Relaxed structures: Fm-3m Xe(110) on P212121 BaSiO3(001)

4 cells of Xe(110) on 4 of BaSiO3(001), with [1-1-2] along [110]; the film is strained by +0.6% and −4.3% in the plane and +3.0% along its normal. The learned potential PET-MAD placed the film on the substrate, for up to three pairs of terminations. DFT then relaxed up to 6 Å on each side of the interface, with the rest of the substrate held and the rest of the film rigid, and the same atoms of each slab alone.

The interface (Ba24O72Si24Xe36), relaxed in r2SCAN+rVV10:
156
Lattice="4.5694 5.5765 0 -9.1388 11.153 0 0 0 51.2" pbc="T T F"
O -1.097 2.272 6.764
O -5.666 7.848 6.764
O -1.097 7.848 6.764
O -5.666 13.425 6.764
Ba 1.258 3.793 7.055
Ba -3.311 9.37 7.055
Ba 1.258 9.37 7.055
Ba -3.311 14.946 7.055
O -1.102 5.154 7.551
O 3.467 5.154 7.551
O -5.672 10.731 7.551
O -1.102 10.731 7.551
Si -0.798 1.128 7.821
Si -5.368 6.704 7.821
Si -0.798 6.704 7.821
Si -5.368 12.281 7.821
O 0.84 1.173 8.201
O -3.729 6.75 8.201
O 0.84 6.75 8.201
O -3.729 12.326 8.201
O -1.443 7.092 9.331
O 3.126 7.092 9.331
O -6.013 12.668 9.331
O -1.443 12.668 9.331
Si -3.067 7.233 9.649
Si 1.502 7.233 9.649
Si -7.636 12.809 9.649
Si -3.067 12.809 9.649
O 1.205 3.227 9.838
O -3.364 8.803 9.838
O 1.205 8.804 9.838
O -3.364 14.38 9.838
Ba -1.025 4.535 10.505
Ba 3.545 4.535 10.505
Ba -5.594 10.111 10.505
Ba -1.025 10.111 10.505
O -3.41 6.241 10.854
O 1.159 6.241 10.854
O -7.98 11.817 10.854
O -3.41 11.817 10.854
O -1.158 3.43 12.888
O -5.727 9.006 12.888
O -1.158 9.006 12.888
O -5.727 14.583 12.888
Ba 1.054 1.756 13.211
Ba -3.515 7.333 13.211
Ba 1.054 7.333 13.211
Ba -3.515 12.909 13.211
O -1.171 6.024 13.799
O 3.398 6.024 13.799
O -5.74 11.601 13.799
O -1.171 11.601 13.799
Si -1.471 4.471 14.062
Si 3.098 4.471 14.062
Si -6.04 10.048 14.062
Si -1.471 10.048 14.062
O -3.093 4.358 14.431
O 1.476 4.358 14.431
O -7.663 9.934 14.431
O -3.093 9.934 14.431
O -0.809 4.007 15.52
O -5.378 9.584 15.52
O -0.809 9.584 15.52
O -5.378 15.16 15.52
Si 0.814 3.893 15.889
Si -3.756 9.47 15.889
Si 0.814 9.47 15.889
Si -3.756 15.046 15.889
O 1.114 2.341 16.152
O -3.456 7.917 16.152
O 1.114 7.917 16.152
O -3.456 13.494 16.152
Ba -1.231 6.609 16.74
Ba 3.339 6.609 16.74
Ba -5.8 12.185 16.74
Ba -1.231 12.185 16.74
O -3.443 4.935 17.063
O 1.127 4.935 17.063
O -8.012 10.512 17.063
O -3.443 10.512 17.063
O -1.117 2.125 19.101
O -5.68 7.704 19.105
O -1.111 7.699 19.104
O -5.684 13.281 19.102
Ba 1.265 3.82 19.44
Ba -3.306 9.391 19.437
Ba 1.261 9.39 19.439
Ba -3.303 14.972 19.438
O -1.082 5.125 20.116
O 3.499 5.127 20.112
O -5.641 10.707 20.11
O -1.079 10.706 20.111
Si -0.776 1.122 20.3
Si -5.348 6.699 20.304
Si -0.778 6.695 20.303
Si -5.347 12.278 20.302
O 0.848 1.267 20.622
O -3.723 6.837 20.63
O 0.847 6.824 20.627
O -3.722 12.423 20.627
O 3.129 7.178 21.75
O -1.439 7.184 21.751
O -6.012 12.759 21.751
O -1.441 12.758 21.754
Si -3.076 7.231 22.133
Si 1.491 7.238 22.126
Si -7.65 12.823 22.126
Si -3.08 12.815 22.133
O 1.19 3.228 22.373
O -3.384 8.782 22.398
O 1.187 8.795 22.364
O -3.38 14.369 22.393
Ba -1.039 4.556 22.882
Ba 3.547 4.561 22.881
Ba -5.595 10.127 22.881
Ba -1.042 10.128 22.876
O -3.367 6.093 23.201
O 1.188 6.126 23.217
O -7.962 11.701 23.203
O -3.383 11.68 23.2
Xe -5.442 7.231 25.9
Xe 0.416 8.388 26.036
Xe 1.389 4.207 26.217
Xe -6.581 11.324 26.412
Xe -3.026 9.886 28.313
Xe -2.035 5.688 28.353
Xe -0.896 1.479 28.512
Xe -4.236 14.056 28.506
Xe 1.408 4.295 30.714
Xe -5.376 7.106 30.674
Xe 0.278 8.477 30.696
Xe -6.523 11.28 30.748
Xe -0.838 1.519 32.932
Xe -1.98 5.701 32.932
Xe -3.122 9.884 32.932
Xe -4.265 14.066 32.932
Xe 1.447 4.307 35.162
Xe -5.407 7.095 35.162
Xe 0.305 8.49 35.162
Xe -6.549 11.278 35.162
Xe -0.838 1.519 37.392
Xe -1.98 5.701 37.392
Xe -3.122 9.884 37.392
Xe -4.265 14.066 37.392
Xe 1.447 4.339 39.693
Xe -5.407 7.127 39.693
Xe 0.304 8.521 39.693
Xe -6.55 11.309 39.693
Xe -0.84 1.544 41.956
Xe -1.982 5.727 41.956
Xe -3.125 9.909 41.956
Xe -4.267 14.091 41.956
Xe 1.458 4.265 44.338
Xe -5.396 7.053 44.338
Xe 0.316 8.447 44.338
Xe -6.538 11.235 44.338

The strained slab of Fm-3m Xe(110) alone (Xe36), relaxed in r2SCAN+rVV10:
36
Lattice="4.5694 5.5765 0 -9.1388 11.153 0 0 0 32" pbc="T T F"
Xe 1.455 4.29 6.828
Xe -5.404 7.077 6.835
Xe 0.306 8.47 6.832
Xe -6.543 11.259 6.832
Xe -0.836 1.511 9.199
Xe -1.979 5.692 9.198
Xe -3.123 9.876 9.202
Xe -4.263 14.057 9.202
Xe 1.451 4.306 11.469
Xe -5.403 7.093 11.47
Xe 0.308 8.489 11.469
Xe -6.547 11.275 11.473
Xe -0.831 1.52 13.767
Xe -1.973 5.702 13.767
Xe -3.115 9.885 13.767
Xe -4.258 14.067 13.767
Xe 1.454 4.308 15.997
Xe -5.4 7.096 15.997
Xe 0.312 8.491 15.997
Xe -6.543 11.279 15.997
Xe -0.831 1.52 18.227
Xe -1.973 5.702 18.227
Xe -3.115 9.885 18.227
Xe -4.258 14.067 18.227
Xe 1.454 4.34 20.527
Xe -5.4 7.128 20.527
Xe 0.311 8.522 20.527
Xe -6.543 11.31 20.527
Xe -0.833 1.545 22.791
Xe -1.975 5.728 22.791
Xe -3.118 9.91 22.791
Xe -4.26 14.092 22.791
Xe 1.465 4.266 25.172
Xe -5.389 7.054 25.172
Xe 0.323 8.448 25.172
Xe -6.531 11.236 25.172
